Relaxed structures: I4/m Zr5Te4(110) on Pna21 ZnSiN2(100)

2 cells of Zr5Te4(110) on 2 of ZnSiN2(100), with [1-1-1] along [01-1]; the film is strained by +4.9% and +1.1% in the plane and −1.8% along its normal. The learned potential PET-MAD placed the film on the substrate, for up to three pairs of terminations. DFT then relaxed up to 6 Å on each side of the interface, with the rest of the substrate held and the rest of the film rigid, and the same atoms of each slab alone.

The interface (56 N, 28 Si, 16 Te, 28 Zn and 20 Zr atoms), relaxed in r2SCAN+rVV10:
148
Lattice="5.0186 6.2443 0 -5.0186 6.2443 0 0 0 44.8" pbc="T T F"
N 0.488 5.348 6.7
N 0.488 11.592 6.7
Zn -2.667 5.465 6.935
Zn 2.351 5.465 6.935
N 0.771 2.506 7.01
N 0.771 8.75 7.01
Si -2.633 8.655 7.259
Si 2.385 8.655 7.259
Zn -0.002 0.754 7.528
N -1.723 3.793 7.478
Zn -0.002 6.998 7.528
N -1.723 10.037 7.478
Si 0.037 3.984 7.553
Si 0.037 10.228 7.553
N -2.002 7.189 7.82
N 3.017 7.189 7.82
N 0.461 4.049 9.304
N 0.461 10.294 9.304
Zn -2.53 3.928 9.503
Zn 2.489 3.928 9.503
Si -2.523 7.011 9.521
Si 2.495 7.011 9.521
N -4.243 6.866 9.585
N 0.776 6.866 9.585
Si 0.016 5.458 10.231
N -1.73 5.623 10.158
N 3.289 5.623 10.158
Si 0.016 11.702 10.231
Zn 0.011 2.342 10.282
Zn 0.011 8.586 10.282
N -2.026 8.423 10.418
N 2.993 8.423 10.418
N 0.476 5.296 11.913
N 0.476 11.54 11.913
Zn -2.509 5.467 12.04
Zn 2.51 5.467 12.04
Si -2.513 8.585 12.097
Si 2.506 8.585 12.097
N 0.771 2.505 12.185
N 0.771 8.749 12.185
N -1.739 3.739 12.768
N -1.739 9.984 12.768
Zn 0 0.777 12.913
Si -0.003 3.903 12.856
Zn 0 7.021 12.913
Si -0.003 10.148 12.856
N -2.033 7.193 13.04
N 2.985 7.193 13.04
N 0.476 4.071 14.527
N 0.476 10.315 14.527
Zn -2.509 3.899 14.654
Zn 2.51 3.899 14.654
Si -2.513 7.025 14.711
Si 2.506 7.025 14.711
N -4.248 6.861 14.8
N 0.771 6.862 14.8
N -1.739 5.627 15.382
N 3.28 5.627 15.382
Zn 0 2.345 15.527
Si -0.003 5.463 15.471
Zn 0 8.589 15.527
Si -0.003 11.707 15.471
N -2.033 8.418 15.654
N 2.985 8.418 15.654
N 0.476 5.296 17.142
N 0.476 11.54 17.142
Zn -2.509 5.467 17.269
Zn 2.51 5.467 17.269
Si -2.513 8.585 17.325
Si 2.506 8.585 17.325
N 0.771 2.505 17.414
N 0.771 8.749 17.414
N -1.739 3.739 17.997
N -1.739 9.984 17.997
Zn 0 0.777 18.142
Si -0.003 3.903 18.085
Zn 0 7.021 18.142
Si -0.003 10.148 18.085
N -2.033 7.193 18.269
N 2.985 7.193 18.269
N 0.481 4.058 19.754
N 0.484 10.319 19.756
Zn -2.5 3.9 19.895
Zn 2.513 3.914 19.882
Si 2.511 7.025 19.946
N -4.245 6.867 20.027
N 0.772 6.866 20.026
Si -2.503 7.04 19.952
N -1.731 5.627 20.593
N 3.279 5.628 20.635
Zn 0.003 2.329 20.737
Si -0.01 5.459 20.658
Zn -0.018 8.603 20.722
Si -0.003 11.713 20.686
N 2.996 8.411 20.889
N -2.051 8.468 20.876
N 0.53 5.27 22.332
N 0.478 11.552 22.363
Zn -2.527 5.429 22.574
Zn 2.549 5.437 22.574
Si -2.486 8.544 22.602
Si 2.531 8.569 22.582
N 0.795 8.73 22.622
N 0.771 2.447 22.706
Zn -0.094 7.007 23.117
N -1.706 3.733 23.177
Si -0.048 3.871 23.15
Zn -0.086 0.744 23.35
N -2.024 7.108 23.34
N -1.706 9.959 23.303
Si 0.025 10.138 23.281
N 2.926 7.185 23.574
Zr 2.001 7.175 25.522
Te 1.027 4.323 25.652
Te -1.089 7.401 25.699
Zr -0.99 10.328 25.696
Te -0.196 0.621 26.441
Te -2.952 3.778 26.438
Zr -3.006 8.447 27.638
Zr -0.749 5.412 27.697
Zr 2.647 5.404 28.097
Zr 0.169 8.433 28.188
Zr -1.621 2.172 28.535
Zr -4.084 5.331 28.608
Te 0.622 3.757 29.735
Te -1.903 6.906 29.898
Zr 1.058 6.629 30.482
Zr -1.452 9.751 30.482
Te 4.05 6.418 30.637
Te 1.54 9.54 30.637
Te 0.042 5.882 33.134
Te -2.468 9.004 33.134
Zr 3.035 5.662 33.283
Zr 0.525 8.785 33.283
Te -1.539 2.277 33.944
Te -4.049 5.399 33.944
Zr 0.693 3.842 35.164
Zr -1.816 6.965 35.164
Zr 1.423 6.938 35.582
Zr -1.086 10.06 35.582
Zr -0.365 0.664 36.125
Zr -2.874 3.786 36.125
Te -0.637 5.335 37.338
Te -3.146 8.457 37.338
Zr 2.308 5.091 37.729
Zr -0.201 8.214 37.729
Te 2.731 7.966 38.148
Te 0.222 11.089 38.148

The strained slab of I4/m Zr5Te4(110) alone (16 Te and 20 Zr atoms), relaxed in r2SCAN+rVV10:
36
Lattice="5.0186 6.2443 0 -5.0186 6.2443 0 0 0 25.6" pbc="T T F"
Te 1.337 4.298 6.535
Te -1.171 7.42 6.534
Zr 1.774 7.188 6.95
Zr -0.736 10.31 6.951
Te -0.314 0.678 7.344
Te -2.824 3.801 7.344
Zr -0.622 5.327 8.555
Zr -3.131 8.448 8.554
Zr 2.686 5.352 9.086
Zr 0.177 8.473 9.086
Zr -1.574 2.22 9.511
Zr -4.083 5.342 9.511
Te 0.639 3.772 10.709
Te -1.87 6.894 10.709
Zr 1.08 6.641 11.405
Zr -1.429 9.763 11.405
Te 4.072 6.429 11.56
Te 1.563 9.552 11.56
Te 0.064 5.894 14.057
Te -2.445 9.016 14.057
Zr 3.057 5.674 14.206
Zr 0.548 8.796 14.206
Te -1.517 2.288 14.868
Te -4.026 5.411 14.868
Zr 0.715 3.854 16.088
Zr -1.794 6.976 16.088
Zr 1.446 6.95 16.505
Zr -1.064 10.072 16.505
Zr -0.342 0.676 17.048
Zr -2.851 3.798 17.048
Te -0.614 5.347 18.261
Te -3.123 8.469 18.261
Zr 2.331 5.103 18.652
Zr -0.178 8.225 18.652
Te 2.754 7.978 19.071
Te 0.245 11.1 19.071
